Relaxed structures: β-Al0.5In0.25Ga1.25O3/β-Al1.5Ga0.5O3 on β-Al0.5Ga1.5O3(−201)

Each layer is strained to the substrate's lattice, and an alloy is one ordered cell. In a superlattice, the layers' middles were held while the interfaces relaxed.

A superlattice of the two layers (Al24Ga21In3O72), relaxed in r2SCAN:
120
Lattice="14.5983 0 0 0 3.007 0 5.9001 0 27.8166" pbc="T T T"
Al 9.734 0 0.024
Al 12.32 1.504 -0.002
In 4.967 0 0.051
Al 2.171 1.504 0.066
O 12.931 0 0.991
O 10.664 1.504 0.969
O 3.079 0 1.106
O 8.308 0 1.257
O 0.795 1.504 1.287
O 5.708 1.504 1.269
Ga 14.548 0 1.885
Ga 7.416 1.504 1.853
Ga 10.897 1.504 2.812
Ga 3.38 0 2.958
O 10.048 0 3.417
O 2.522 1.504 3.547
O 14.83 0 3.733
O 7.303 1.504 3.704
O 12.504 1.504 3.667
O 4.983 0 3.843
Ga 13.109 0 4.734
Al 1.138 1.504 4.725
In 8.42 0 4.769
Al 5.613 1.504 4.788
O 1.745 0 5.74
O 14.086 1.504 5.711
O 6.515 0 5.824
O 11.646 0 6.006
O 4.226 1.504 6.011
O 9.096 1.504 6.019
Ga 3.376 0 6.608
Ga 10.792 1.504 6.627
Ga 14.312 1.504 7.551
Ga 6.802 0 7.682
O 13.452 0 8.15
O 5.947 1.504 8.291
O 15.908 1.504 8.43
O 3.652 0 8.474
O 10.714 1.504 8.473
O 8.4 0 8.593
In 11.861 0 9.539
Ga 16.534 0 9.476
Al 4.566 1.504 9.507
Al 9.031 1.504 9.538
O 5.185 0 10.477
O 2.894 1.504 10.52
O 9.953 0 10.574
O 15.055 0 10.743
O 7.661 1.504 10.766
O 12.541 1.504 10.799
Ga 6.804 0 11.348
Ga 14.243 1.504 11.42
Ga 10.259 0 12.427
Ga 2.952 1.504 12.397
O 16.649 0 12.999
O 9.39 1.504 13.017
O 7.047 0 13.217
O 4.625 1.504 13.16
O 11.895 0 13.312
O 14.282 1.504 13.282
Ga 5.318 0 14.18
Al 15.216 0 14.249
Al 7.998 1.504 14.231
Al 12.558 1.504 14.238
O 8.696 0 15.175
O 13.547 0 15.25
O 6.322 1.504 15.207
O 15.889 1.504 15.185
O 3.826 0 15.415
O 11.108 1.504 15.447
Al 10.292 0 15.94
Ga 17.538 1.504 15.975
Al 13.671 0 17.052
Ga 6.384 1.504 17.07
O 5.469 0 17.63
O 12.864 1.504 17.563
O 10.425 0 17.755
O 8.063 1.504 17.822
O 17.647 1.504 17.844
O 15.261 0 17.855
Al 8.758 0 18.737
Al 4.014 0 18.819
Al 11.407 1.504 18.772
Al 15.96 1.504 18.79
O 12.107 0 19.703
O 9.715 1.504 19.729
O 16.946 0 19.802
O 4.701 1.504 19.751
O 7.295 0 19.932
O 14.51 1.504 19.995
Al 13.698 0 20.486
Ga 6.384 1.504 20.487
Al 17.081 0 21.6
Ga 9.796 1.504 21.599
O 16.269 1.504 22.092
O 8.885 0 22.154
O 13.833 0 22.285
O 11.479 1.504 22.335
O 18.671 0 22.384
O 6.465 1.504 22.357
Al 7.405 0 23.324
Al 12.166 0 23.267
Al 14.812 1.504 23.26
Al 19.371 1.504 23.314
O 15.5 0 24.233
O 8.086 1.504 24.248
O 13.14 1.504 24.202
O 5.739 0 24.325
O 10.714 0 24.473
O 17.906 1.504 24.512
Al 17.099 0 25.018
Ga 9.761 1.504 24.964
Ga 13.397 1.504 26.037
Al 5.852 0 26.129
O 12.531 0 26.594
O 19.649 1.504 26.632
O 17.274 0 26.815
O 9.708 1.504 26.818
O 7.404 0 26.941
O 14.999 1.504 26.89
